Relaxed surfaces of Hg2LiGaS4 (I-4)

Miller indices refer to the conventional cell with roughly a = 5.7 Å, c = 11.0 Å. A slab's termination, or an adsorbate's site, needn't be the most stable one. Unless it was free, the lattice is the bulk crystal's, which may come from another functional.

A (103) slab (8 Ga, 16 Hg, 8 Li and 32 S atoms), relaxed in r2SCAN+rVV10 with the first 22 atoms held:
64
Lattice="10.532 0 0 3.0065 10.8452 0 0 0 26.6388" pbc="T T F"
S 4.598 0.387 11.309
S 6.101 5.81 11.309
Hg 7.535 3.751 11.757
Hg 9.038 9.173 11.757
S 9.955 4.489 12.07
S 11.458 9.912 12.07
Ga 0.766 2.707 12.538
Ga 2.269 8.13 12.538
S 2.912 3.37 12.925
S 4.415 8.793 12.925
Li 4.528 1.664 13.319
Li 6.032 7.087 13.319
S 6.662 2.583 13.848
S 8.165 8.006 13.848
Hg 8.291 0.621 14.101
Hg 9.794 6.044 14.101
S 10.62 1.637 14.434
S 12.123 7.06 14.434
Hg 3.025 5.001 14.882
Hg 4.528 10.423 14.882
S 3.942 0.317 15.195
S 5.445 5.739 15.195
S 5.259 0.371 7.433
S 6.534 5.493 7.546
Hg 10.507 10.635 7.631
Hg 8.755 4.865 7.722
S 11.09 4.78 7.862
S 12.808 10.333 7.855
Li 7.541 9.161 8.196
S 3.747 3.159 8.84
S 5.309 8.556 8.85
Hg 1.069 2.864 9.15
Hg 2.459 8.377 9.146
Ga 5.265 1.583 9.397
Ga 6.693 6.799 9.355
S 8.819 7.675 9.665
S 7.409 2.219 9.761
Li 10.493 5.936 10.051
Li 9.038 0.528 10.152
S 0.678 1.209 10.839
Hg 3.989 4.6 10.773
S 2.162 6.681 10.779
Hg 5.466 10.023 10.818
Ga 6.668 3.895 15.674
Ga 8.215 9.337 15.679
S 8.882 4.541 15.986
S 10.42 9.964 16.043
Li 10.595 2.978 16.484
Li 12.186 8.395 16.558
S 2.23 3.92 17.065
S 3.815 9.388 17.153
Hg 3.954 1.757 17.356
Hg 7.799 1.067 17.46
Hg 9.643 6.227 17.518
Hg 5.64 6.709 17.466
S 7.728 8.193 17.598
S 6.126 2.973 17.669
Ga 0.851 0.425 18.326
Ga 2.585 5.655 18.401
S 9.812 1.908 18.558
S 11.509 7.17 18.638
Li 5.958 9.394 18.607
S 2.767 0.768 19.344
S 4.411 6.167 19.471

A (100) slab (4 Ga, 8 Hg, 4 Li and 16 S atoms), relaxed in r2SCAN+rVV10 with the first 12 atoms held:
32
Lattice="5.6271 0 0 0 11.2716 0 0 0 25.2966" pbc="T T F"
Li 2.814 0 11.242
Ga 0 2.818 11.242
Hg 2.814 5.636 11.242
Hg 0 8.454 11.242
S 4.269 1.445 12.454
S 1.212 4.19 12.6
S 1.601 9.826 12.697
S 4.172 7.081 12.843
Hg 0 0 14.055
Hg 2.814 2.818 14.055
Li 0 5.636 14.055
Ga 2.814 8.454 14.055
Hg 0.057 8.831 6.946
S 3.968 7.227 7.063
S 1.877 10.219 7.227
Li 5.457 6.012 8.376
Ga 2.897 8.672 8.52
Hg 2.794 2.687 9.495
S 1.515 7.107 9.637
S 4.533 4.248 9.782
S 4.206 9.933 9.834
S 1.013 1.278 9.885
S 1.801 6.914 15.411
S 4.235 4.297 15.463
S 3.907 9.884 15.515
S 1.299 1.471 15.659
Hg 0.02 8.322 15.802
Ga 5.544 3.036 16.777
Li 2.983 0.376 16.921
S 0.937 4.583 18.069
S 4.473 1.591 18.233
Hg 2.756 3.195 18.351

A (103) slab (4 Ga, 8 Hg, 4 Li and 16 S atoms), relaxed in r2SCAN+rVV10 with the first 12 atoms held:
32
Lattice="5.6271 0 0 -2.8135 10.1492 0 0 0 26.2449" pbc="T T F"
Hg 0 2.354 10.976
S 4.026 4.327 11.309
Hg 0 6.259 11.757
S -1.358 8.394 12.07
Ga 2.814 0.015 12.538
S 1.601 1.906 12.925
Li 2.814 3.919 13.319
S 1.358 5.73 13.848
Hg 2.814 7.824 14.101
S 1.212 9.796 14.434
Hg 0 1.579 14.882
S 4.269 3.714 15.195
Li 0.061 3.393 7.442
S 3.87 4.771 7.405
S -1.713 8.882 7.842
Hg -0.507 6.764 8.218
S 1.563 2.613 8.981
Hg 2.591 0.012 9.109
Ga 2.792 4.488 9.374
S 1.532 6.423 9.683
Li 2.846 8.434 10.042
S 4.286 0.175 10.776
Ga 0.013 5.411 15.684
S -1.146 7.385 15.997
Li 0.004 9.406 16.582
S 1.421 1.138 16.927
Hg 2.483 7.333 17.501
Hg 2.887 3.41 17.587
S 1.164 5.199 17.623
Ga 5.278 0.994 18.27
S 1.406 9.23 18.557
S 4.475 2.725 19.288

A (102) slab (6 Ga, 12 Hg, 6 Li and 24 S atoms), relaxed in r2SCAN+rVV10 with the first 16 atoms held:
48
Lattice="5.6271 0 0 0 15.9281 0 0 0 24.3705" pbc="T T F"
S 4.026 9.97 11.104
S 4.269 14.107 11.052
Ga 0 0.006 11.164
S 4.415 1.937 11.173
Li 0 3.988 11.164
Hg 0 7.97 11.164
Hg 0 11.952 11.164
S 4.172 5.868 11.327
S 1.456 4.155 13.043
S 1.212 0.018 13.095
Hg 2.814 2 13.155
Ga 2.814 5.982 13.155
S 1.601 7.913 13.164
Li 2.814 9.964 13.155
Hg 2.814 13.946 13.155
S 1.358 11.844 13.318
S 3.994 13.915 6.829
S 4.295 2.153 7.021
S 4.375 5.839 6.998
S 4.004 9.808 7.226
Li 5.464 7.963 7.324
Hg 5.208 11.956 7.617
Hg 5.249 15.76 7.639
Ga 5.306 3.993 7.708
Li 2.875 13.902 8.991
Hg 2.812 2 9.132
Hg 3.004 6.185 9.059
S 1.432 8.127 9.074
Ga 2.839 9.939 9.121
S 1.324 4.072 9.173
S 1.599 11.881 9.162
S 1.413 15.826 9.36
S 4.393 10.056 14.949
S 4.006 6.021 15.106
S 4.45 13.89 15.147
Hg 0.076 4.149 15.237
Ga 0.023 11.938 15.198
Li 0.027 0.009 15.265
S 4.209 1.924 15.29
Hg 0.227 7.827 15.331
Ga 2.45 2.012 16.637
Hg 2.662 9.635 16.599
Hg 2.427 13.974 16.651
Li 2.572 5.961 17.039
S 1.225 11.875 17.104
S 1.412 0.191 17.272
S 1.467 3.85 17.311
S 1.297 7.909 17.552

A (101) slab (6 Ga, 12 Hg, 6 Li and 24 S atoms), relaxed in r2SCAN+rVV10 with the first 22 atoms held:
48
Lattice="5.6271 0 0 0 12.5981 0 0 0 29.2437" pbc="T T F"
S 1.212 1.886 11.415
S 4.026 8.185 11.415
Hg 2.814 0.008 12.105
Hg 0 6.307 12.105
S 4.172 4.364 12.924
S 1.358 10.663 12.924
Li 0 2.529 13.363
Li 2.814 8.828 13.363
S 4.415 0.586 14.02
S 1.601 6.885 14.02
Ga 2.814 5.05 14.622
Ga 0 11.349 14.622
S 1.456 3.281 15.093
S 4.269 9.58 15.093
Hg 2.814 1.272 15.881
Hg 0 7.571 15.881
S 4.026 5.672 16.45
S 1.212 11.971 16.45
Hg 0 3.793 17.139
Hg 2.814 10.093 17.139
S 4.172 1.85 17.959
S 1.358 8.149 17.959
S 1.033 0.47 7.744
S 3.851 6.647 7.709
Li 0.481 7.075 7.953
Hg 2.793 1.941 8.107
Li 2.523 11.272 8.513
S 1.558 9.181 8.808
S 4.577 3.168 8.989
Ga 2.978 7.482 9.486
Ga 5.589 1.184 9.653
S 1.369 5.827 10.073
S 4.238 12.006 10.098
Hg 0.144 9.88 10.671
Hg 2.821 3.965 10.75
Li 0.122 0.053 18.426
Li 2.873 6.399 18.4
S 1.662 4.353 19.056
S 4.487 10.67 19.078
Ga 2.852 2.502 19.671
Ga 0.022 8.731 19.729
S 1.762 0.579 20.255
Hg 5.418 5.271 20.295
S 4.062 7.203 20.33
Hg 2.766 10.217 20.637
Hg 0.006 1.775 21.181
S 3.92 3.301 21.566
S 0.941 9.304 21.712

A (114) slab (5 Ga, 10 Hg, 5 Li and 20 S atoms), relaxed in r2SCAN+rVV10 with the first 16 atoms held:
40
Lattice="7.9579 0 0 3.9789 9.7514 0 0 0 24.5877" pbc="T T F"
S 1.886 2.562 10.42
Hg 1.989 0.005 10.549
Ga 5.968 0.005 10.549
S 6.072 2.281 10.619
Hg 3.979 3.257 11.699
Li 7.958 3.257 11.699
S 4.151 5.8 11.669
S 7.786 5.632 11.788
S 9.844 9.067 12.72
Ga 5.968 6.509 12.849
Hg 9.947 6.509 12.849
S 6.072 8.786 12.918
Li 3.979 0.01 13.999
Hg 7.958 0.01 13.999
S 8.13 2.553 13.969
S 3.807 2.385 14.088
S 8.058 3.042 6.922
S 3.768 2.535 7.043
Hg 5.188 4.378 7.425
S 5.917 6.563 7.819
Hg 7.793 1.024 7.979
Ga 1.991 3.48 8.127
S 10.224 5.658 8.418
Hg 7.984 6.285 8.997
Li 4.189 1.698 9.144
Li 4.182 6.539 9.398
S 3.781 8.914 9.434
S 8.142 9.081 9.392
S 5.921 5.801 15.068
Ga 2.001 3.227 15.203
Hg 5.954 3.222 15.245
S 10.191 5.539 15.232
Hg 8.17 6.756 15.746
Li 4.07 6.541 16.281
S 7.626 9.053 16.406
S 11.406 8.845 16.561
Ga 5.515 0.301 16.905
Hg 0.821 0.963 17.206
S 2.14 2.847 17.408
S 6.012 2.27 17.608
